Relaxed structures: P-4m2 CdZnTe2(100) [zincblende (110)] on Pnma GeSe(001)

3 cells of CdZnTe2(100) on 2 of GeSe(001), with [011] along [010]; the film is strained by +0.1% and −2.8% in the plane and +1.5% along its normal. The learned potential PET-MAD placed the film on the substrate, for up to three pairs of terminations. DFT then relaxed up to 6 Å on each side of the interface, with the rest of the substrate held and the rest of the film rigid, and the same atoms of each slab alone.

The interface (15 Cd, 40 Ge, 40 Se, 30 Te and 15 Zn atoms), relaxed in r2SCAN+rVV10:
140
Lattice="7.5709 0 0 0 10.9043 0 0 0 60.48" pbc="T T F"
Ge 2.84 0.512 7.43
Ge 6.625 0.512 7.43
Se 2.836 9.196 8.71
Se 6.622 9.196 8.71
Se 0.948 1.534 8.79
Se 4.733 1.534 8.79
Ge 0.944 4.102 9.255
Ge 4.729 4.102 9.255
Ge 0.943 9.579 10.39
Ge 4.728 9.579 10.39
Se 2.836 3.809 10.924
Se 6.622 3.809 10.924
Se 0.948 7.088 11.005
Se 4.733 7.088 11.005
Ge 2.839 1.29 11.576
Ge 6.625 1.29 11.576
Ge 2.841 6.818 12.7
Ge 6.627 6.818 12.7
Se 0.946 1.612 13.262
Se 4.732 1.612 13.262
Se 2.839 9.292 13.365
Se 6.625 9.292 13.365
Ge 0.946 4.108 13.845
Ge 4.732 4.108 13.845
Ge 0.946 9.56 15.068
Ge 4.732 9.56 15.068
Se 2.839 3.84 15.547
Se 6.625 3.84 15.547
Se 0.946 7.064 15.651
Se 4.732 7.064 15.651
Ge 2.839 1.344 16.131
Ge 6.625 1.344 16.131
Ge 2.839 6.796 17.353
Ge 6.625 6.796 17.353
Se 0.946 1.612 17.833
Se 4.732 1.612 17.833
Se 2.839 9.292 17.936
Se 6.625 9.292 17.936
Ge 0.946 4.108 18.416
Ge 4.732 4.108 18.416
Ge 0.946 9.56 19.639
Ge 4.732 9.56 19.639
Se 2.839 3.84 20.119
Se 6.625 3.84 20.119
Se 0.946 7.064 20.222
Se 4.732 7.064 20.222
Ge 2.839 1.344 20.702
Ge 6.625 1.344 20.702
Ge 2.839 6.796 21.924
Ge 6.625 6.796 21.924
Se 0.946 1.612 22.404
Se 4.732 1.612 22.404
Se 2.839 9.292 22.507
Se 6.625 9.292 22.507
Ge 0.946 4.108 22.987
Ge 4.732 4.108 22.987
Ge 0.946 9.56 24.21
Ge 4.732 9.56 24.21
Se 2.839 3.84 24.69
Se 6.625 3.84 24.69
Se 4.734 7.076 24.74
Se 0.939 7.069 24.815
Ge 2.858 1.349 25.348
Ge 6.625 1.358 25.353
Ge 2.868 6.73 26.447
Ge 6.611 6.757 26.493
Se 0.966 1.587 27.065
Se 4.737 1.641 27.071
Se 2.854 9.265 27.134
Se 6.552 9.303 27.097
Ge 1.009 4.068 27.616
Ge 4.739 4.14 27.639
Ge 0.894 9.488 28.791
Ge 4.719 9.524 28.844
Se 0.98 6.953 28.913
Se 6.663 3.672 29.306
Se 2.877 3.693 29.364
Se 4.758 6.906 29.406
Ge 6.854 5.916 30.322
Ge 2.804 5.855 30.717
Te 2.002 1.263 32.306
Te 6.974 8.771 32.429
Te 4.637 4.735 32.719
Zn 6.967 6.152 32.799
Zn 1.628 9.782 33.222
Zn 4.15 2.248 33.277
Cd 0.806 2.231 34.663
Te 0.594 5.042 34.862
Cd 3.264 5.83 34.878
Cd 5.82 9.438 34.856
Te 3.139 8.639 34.985
Te 5.731 1.332 35.076
Te 2.023 1.274 37.08
Zn 7.051 5.833 37.149
Zn 4.477 2.231 37.219
Te 4.591 4.873 37.161
Te 7.117 8.482 37.151
Zn 1.979 9.521 37.197
Te 5.656 1.386 39.406
Cd 0.744 2.225 39.406
Te 0.609 5.021 39.406
Cd 3.268 5.86 39.406
Te 3.132 8.655 39.406
Cd 5.791 9.494 39.406
Te 2.076 1.229 41.655
Zn 4.519 2.22 41.655
Te 4.599 4.864 41.655
Zn 7.043 5.854 41.655
Te 7.123 8.499 41.655
Zn 1.996 9.489 41.655
Te 5.656 1.386 43.904
Cd 0.744 2.225 43.904
Te 0.609 5.021 43.904
Cd 3.268 5.86 43.904
Te 3.132 8.655 43.904
Cd 5.791 9.494 43.904
Te 2.076 1.229 46.153
Zn 4.519 2.22 46.153
Te 4.599 4.864 46.153
Zn 7.043 5.854 46.153
Te 7.123 8.499 46.153
Zn 1.996 9.489 46.153
Te 5.656 1.386 48.402
Cd 0.744 2.225 48.402
Te 0.609 5.021 48.402
Cd 3.268 5.86 48.402
Te 3.132 8.655 48.402
Cd 5.791 9.494 48.402
Te 2.093 1.208 50.628
Te 4.617 4.842 50.628
Te 7.14 8.477 50.628
Zn 4.554 2.182 50.702
Zn 7.078 5.816 50.702
Zn 2.031 9.451 50.702
Cd 0.369 2.504 52.329
Cd 2.892 6.139 52.329
Cd 5.416 9.774 52.329
Te 5.489 1.512 53.051
Te 0.442 5.146 53.051
Te 2.966 8.781 53.051

The strained slab of P-4m2 CdZnTe2(100) [zincblende (110)] alone (15 Cd, 30 Te and 15 Zn atoms), relaxed in r2SCAN+rVV10:
60
Lattice="7.5709 0 0 0 10.9043 0 0 0 34.56" pbc="T T F"
Te 1.998 1.29 6.952
Te 4.522 4.923 6.952
Te 7.048 8.559 6.953
Zn 4.162 2.476 7.784
Zn 6.688 6.111 7.784
Zn 1.64 9.748 7.785
Cd 0.785 2.191 9.315
Cd 3.31 5.826 9.316
Cd 5.833 9.461 9.315
Te 5.681 1.362 9.563
Te 0.634 4.998 9.563
Te 3.159 8.633 9.561
Te 2.047 1.236 11.677
Te 4.57 4.87 11.677
Te 7.095 8.504 11.677
Zn 4.494 2.223 11.767
Zn 7.018 5.857 11.766
Zn 1.972 9.492 11.766
Te 5.665 1.376 13.963
Cd 0.753 2.215 13.963
Te 0.617 5.011 13.963
Cd 3.276 5.849 13.963
Te 3.141 8.645 13.963
Cd 5.8 9.484 13.963
Te 2.084 1.219 16.212
Zn 4.528 2.209 16.212
Te 4.608 4.854 16.212
Zn 7.051 5.844 16.212
Te 7.131 8.488 16.212
Zn 2.004 9.479 16.212
Te 5.665 1.376 18.461
Cd 0.753 2.215 18.461
Te 0.617 5.011 18.461
Cd 3.276 5.849 18.461
Te 3.141 8.645 18.461
Cd 5.8 9.484 18.461
Te 2.084 1.219 20.71
Zn 4.528 2.209 20.71
Te 4.608 4.854 20.71
Zn 7.051 5.844 20.71
Te 7.131 8.488 20.71
Zn 2.004 9.479 20.71
Te 5.665 1.376 22.959
Cd 0.753 2.215 22.959
Te 0.617 5.011 22.959
Cd 3.276 5.849 22.959
Te 3.141 8.645 22.959
Cd 5.8 9.484 22.959
Te 2.102 1.197 25.185
Te 4.625 4.832 25.185
Te 7.149 8.467 25.185
Zn 4.563 2.171 25.259
Zn 7.087 5.806 25.259
Zn 2.039 9.441 25.259
Cd 0.377 2.494 26.886
Cd 2.901 6.129 26.886
Cd 5.425 9.763 26.886
Te 5.498 1.501 27.608
Te 0.451 5.136 27.608
Te 2.974 8.771 27.608

The strained slab of P-4m2 CdZnTe2(100) [zincblende (110)] alone (15 Cd, 30 Te and 15 Zn atoms), relaxed in r2SCAN+rVV10:
60
Lattice="7.5709 0 0 0 10.9043 0 0 0 34.56" pbc="T T F"
Te 0.535 2.263 6.956
Te 3.059 5.897 6.957
Te 5.584 9.532 6.955
Cd 2.982 3.257 7.693
Cd 5.506 6.891 7.692
Cd 0.46 10.527 7.694
Zn 7.161 2.939 9.296
Zn 2.111 6.573 9.296
Zn 4.638 10.208 9.296
Te 4.704 1.961 9.396
Te 7.226 5.596 9.398
Te 2.182 9.231 9.397
Te 0.706 2.134 11.591
Cd 3.37 2.972 11.645
Te 3.229 5.768 11.591
Cd 5.893 6.607 11.646
Te 5.753 9.403 11.591
Cd 0.847 10.241 11.645
Te 4.714 1.952 13.855
Zn 7.158 2.942 13.855
Te 7.238 5.586 13.855
Zn 2.111 6.577 13.855
Te 2.191 9.221 13.855
Zn 4.634 10.212 13.855
Te 0.724 2.108 16.104
Cd 3.383 2.947 16.105
Te 3.247 5.743 16.104
Cd 5.907 6.582 16.105
Te 5.771 9.378 16.104
Cd 0.859 10.217 16.105
Te 4.714 1.952 18.354
Zn 7.158 2.942 18.353
Te 7.238 5.586 18.354
Zn 2.111 6.577 18.353
Te 2.191 9.221 18.354
Zn 4.634 10.212 18.353
Te 0.724 2.108 20.602
Cd 3.383 2.947 20.603
Te 3.247 5.743 20.602
Cd 5.907 6.582 20.603
Te 5.771 9.378 20.602
Cd 0.859 10.217 20.603
Te 4.714 1.952 22.852
Zn 7.158 2.942 22.851
Te 7.238 5.586 22.852
Zn 2.111 6.577 22.851
Te 2.191 9.221 22.852
Zn 4.634 10.212 22.851
Te 0.781 2.072 25.023
Te 3.304 5.707 25.023
Te 5.828 9.341 25.023
Cd 3.463 2.893 25.216
Cd 5.987 6.528 25.216
Cd 0.94 10.163 25.216
Zn 6.824 3.193 26.791
Zn 1.777 6.827 26.791
Zn 4.301 10.462 26.791
Te 4.65 2.012 27.605
Te 7.174 5.647 27.605
Te 2.127 9.282 27.605
